Relaxed structures: ZrNbN

In ZrNbN, every Zr atom was replaced by Ti or Hf. Each began in the structure of ZrNbN, and the atoms and the lattice relaxed within its symmetry.

ZrNbN (P4/nmm), relaxed in r2SCAN (our DFT code):
{"group": "P4/nmm", "origin": 2, "cell": {"a": 3.326, "c": 7.842}, "sites": [["N", "2c", 0.25, 0.25, 0.1383], ["Nb", "2c", 0.25, 0.25, 0.4136], ["Zr", "2c", 0.25, 0.25, 0.8556]]}

ZrNbN (P4/nmm), relaxed in PBEsol (our DFT code):
{"group": "P4/nmm", "origin": 2, "cell": {"a": 3.292, "c": 7.821}, "sites": [["N", "2c", 0.25, 0.25, 0.14], ["Nb", "2c", 0.25, 0.25, 0.4122], ["Zr", "2c", 0.25, 0.25, 0.8583]]}

ZrNbN (P4/nmm), relaxed in optB86b-vdW (VASP):
{"group": "P4/nmm", "origin": 2, "cell": {"a": 3.312, "c": 7.888}, "sites": [["N", "2c", 0.25, 0.25, 0.1381], ["Nb", "2c", 0.25, 0.25, 0.4125], ["Zr", "2c", 0.25, 0.25, 0.8576]]}

ZrNbN (P4/nmm), relaxed in rSCAN (VASP):
{"group": "P4/nmm", "origin": 2, "cell": {"a": 3.321, "c": 7.84}, "sites": [["N", "2c", 0.25, 0.25, 0.1389], ["Nb", "2c", 0.25, 0.25, 0.4137], ["Zr", "2c", 0.25, 0.25, 0.8563]]}

ZrNbN (P4/nmm), relaxed in mBEEF (VASP):
{"group": "P4/nmm", "origin": 2, "cell": {"a": 3.31, "c": 7.797}, "sites": [["N", "2c", 0.25, 0.25, 0.1383], ["Nb", "2c", 0.25, 0.25, 0.4146], ["Zr", "2c", 0.25, 0.25, 0.8552]]}

ZrNbN (P4/nmm), relaxed in HSE06 (our DFT code):
{"group": "P4/nmm", "origin": 2, "cell": {"a": 3.317, "c": 7.796}, "sites": [["N", "2c", 0.25, 0.25, 0.1401], ["Nb", "2c", 0.25, 0.25, 0.4131], ["Zr", "2c", 0.25, 0.25, 0.8578]]}

ZrNbN (P4/nmm), relaxed in vdW-DF-cx (SIESTA):
{"group": "P4/nmm", "origin": 2, "cell": {"a": 3.3, "c": 7.848}, "sites": [["N", "2c", 0.25, 0.25, 0.1386], ["Nb", "2c", 0.25, 0.25, 0.4127], ["Zr", "2c", 0.25, 0.25, 0.8565]]}

TiNbN (P4/nmm), relaxed in r2SCAN (our DFT code):
{"group": "P4/nmm", "origin": 2, "cell": {"a": 2.944, "c": 8.835}, "sites": [["N", "2c", 0.25, 0.25, 0.1243], ["Nb", "2c", 0.25, 0.25, 0.3687], ["Ti", "2c", 0.25, 0.25, 0.8864]]}

TiNbN (P4/nmm), relaxed in PBEsol (our DFT code):
{"group": "P4/nmm", "origin": 2, "cell": {"a": 2.93, "c": 8.719}, "sites": [["N", "2c", 0.25, 0.25, 0.1265], ["Nb", "2c", 0.25, 0.25, 0.37], ["Ti", "2c", 0.25, 0.25, 0.8872]]}

TiNbN (P4/nmm), relaxed in optB86b-vdW (VASP):
{"group": "P4/nmm", "origin": 2, "cell": {"a": 2.945, "c": 8.818}, "sites": [["N", "2c", 0.25, 0.25, 0.1251], ["Nb", "2c", 0.25, 0.25, 0.3704], ["Ti", "2c", 0.25, 0.25, 0.8866]]}

TiNbN (P4/nmm), relaxed in rSCAN (VASP):
{"group": "P4/nmm", "origin": 2, "cell": {"a": 2.945, "c": 8.822}, "sites": [["N", "2c", 0.25, 0.25, 0.1249], ["Nb", "2c", 0.25, 0.25, 0.369], ["Ti", "2c", 0.25, 0.25, 0.8864]]}

TiNbN (P4/nmm), relaxed in mBEEF (VASP):
{"group": "P4/nmm", "origin": 2, "cell": {"a": 2.933, "c": 8.787}, "sites": [["N", "2c", 0.25, 0.25, 0.1249], ["Nb", "2c", 0.25, 0.25, 0.3692], ["Ti", "2c", 0.25, 0.25, 0.885]]}

TiNbN (P4/nmm), relaxed in HSE06 (our DFT code):
{"group": "P4/nmm", "origin": 2, "cell": {"a": 2.93, "c": 8.793}, "sites": [["N", "2c", 0.25, 0.25, 0.125], ["Nb", "2c", 0.25, 0.25, 0.3679], ["Ti", "2c", 0.25, 0.25, 0.8878]]}

TiNbN (P4/nmm), relaxed in vdW-DF-cx (SIESTA):
{"group": "P4/nmm", "origin": 2, "cell": {"a": 2.942, "c": 8.744}, "sites": [["N", "2c", 0.25, 0.25, 0.1258], ["Nb", "2c", 0.25, 0.25, 0.3709], ["Ti", "2c", 0.25, 0.25, 0.8862]]}

HfNbN (P4/nmm), relaxed in r2SCAN (our DFT code):
{"group": "P4/nmm", "origin": 2, "cell": {"a": 3.286, "c": 7.81}, "sites": [["Hf", "2c", 0.25, 0.25, 0.8512], ["N", "2c", 0.25, 0.25, 0.1315], ["Nb", "2c", 0.25, 0.25, 0.4147]]}

HfNbN (P4/nmm), relaxed in optB86b-vdW (VASP):
{"group": "P4/nmm", "origin": 2, "cell": {"a": 3.272, "c": 7.859}, "sites": [["Hf", "2c", 0.25, 0.25, 0.8534], ["N", "2c", 0.25, 0.25, 0.1312], ["Nb", "2c", 0.25, 0.25, 0.4129]]}

HfNbN (P4/nmm), relaxed in rSCAN (VASP):
{"group": "P4/nmm", "origin": 2, "cell": {"a": 3.271, "c": 7.808}, "sites": [["Hf", "2c", 0.25, 0.25, 0.8522], ["N", "2c", 0.25, 0.25, 0.1312], ["Nb", "2c", 0.25, 0.25, 0.4144]]}

HfNbN (P4/nmm), relaxed in mBEEF (VASP):
{"group": "P4/nmm", "origin": 2, "cell": {"a": 3.254, "c": 7.768}, "sites": [["Hf", "2c", 0.25, 0.25, 0.8525], ["N", "2c", 0.25, 0.25, 0.1308], ["Nb", "2c", 0.25, 0.25, 0.4143]]}

HfNbN (P4/nmm), relaxed in HSE06 (our DFT code):
{"group": "P4/nmm", "origin": 2, "cell": {"a": 3.291, "c": 7.757}, "sites": [["Hf", "2c", 0.25, 0.25, 0.8515], ["N", "2c", 0.25, 0.25, 0.1328], ["Nb", "2c", 0.25, 0.25, 0.4156]]}

HfNbN (P4/nmm), relaxed in vdW-DF-cx (SIESTA):
{"group": "P4/nmm", "origin": 2, "cell": {"a": 3.267, "c": 7.821}, "sites": [["Hf", "2c", 0.25, 0.25, 0.8527], ["N", "2c", 0.25, 0.25, 0.1325], ["Nb", "2c", 0.25, 0.25, 0.4131]]}

TiNbN (P4/nmm), held on the lattice of ZrNbN, relaxed in r2SCAN (our DFT code):
{"group": "P4/nmm", "origin": 2, "cell": {"a": 3.326, "c": 7.842}, "sites": [["N", "2c", 0.25, 0.25, 0.1322], ["Nb", "2c", 0.25, 0.25, 0.3988], ["Ti", "2c", 0.25, 0.25, 0.8744]]}

TiNbN (P4/nmm), held on the lattice of ZrNbN, relaxed in PBEsol (our DFT code):
{"group": "P4/nmm", "origin": 2, "cell": {"a": 3.292, "c": 7.821}, "sites": [["N", "2c", 0.25, 0.25, 0.1329], ["Nb", "2c", 0.25, 0.25, 0.398], ["Ti", "2c", 0.25, 0.25, 0.8752]]}

TiNbN (P4/nmm), held on the lattice of ZrNbN, relaxed in optB86b-vdW (VASP):
{"group": "P4/nmm", "origin": 2, "cell": {"a": 3.312, "c": 7.888}, "sites": [["N", "2c", 0.25, 0.25, 0.1319], ["Nb", "2c", 0.25, 0.25, 0.3989], ["Ti", "2c", 0.25, 0.25, 0.8749]]}

TiNbN (P4/nmm), held on the lattice of ZrNbN, relaxed in rSCAN (VASP):
{"group": "P4/nmm", "origin": 2, "cell": {"a": 3.321, "c": 7.839}, "sites": [["N", "2c", 0.25, 0.25, 0.1329], ["Nb", "2c", 0.25, 0.25, 0.3992], ["Ti", "2c", 0.25, 0.25, 0.8744]]}

TiNbN (P4/nmm), held on the lattice of ZrNbN, relaxed in mBEEF (VASP):
{"group": "P4/nmm", "origin": 2, "cell": {"a": 3.31, "c": 7.797}, "sites": [["N", "2c", 0.25, 0.25, 0.1339], ["Nb", "2c", 0.25, 0.25, 0.4004], ["Ti", "2c", 0.25, 0.25, 0.8733]]}

TiNbN (P4/nmm), held on the lattice of ZrNbN, relaxed in HSE06 (our DFT code):
{"group": "P4/nmm", "origin": 2, "cell": {"a": 3.315, "c": 7.8}, "sites": [["N", "2c", 0.25, 0.25, 0.1329], ["Nb", "2c", 0.25, 0.25, 0.3986], ["Ti", "2c", 0.25, 0.25, 0.8756]]}

TiNbN (P4/nmm), held on the lattice of ZrNbN, relaxed in vdW-DF-cx (SIESTA):
{"group": "P4/nmm", "origin": 2, "cell": {"a": 3.3, "c": 7.848}, "sites": [["N", "2c", 0.25, 0.25, 0.1319], ["Nb", "2c", 0.25, 0.25, 0.3992], ["Ti", "2c", 0.25, 0.25, 0.8735]]}
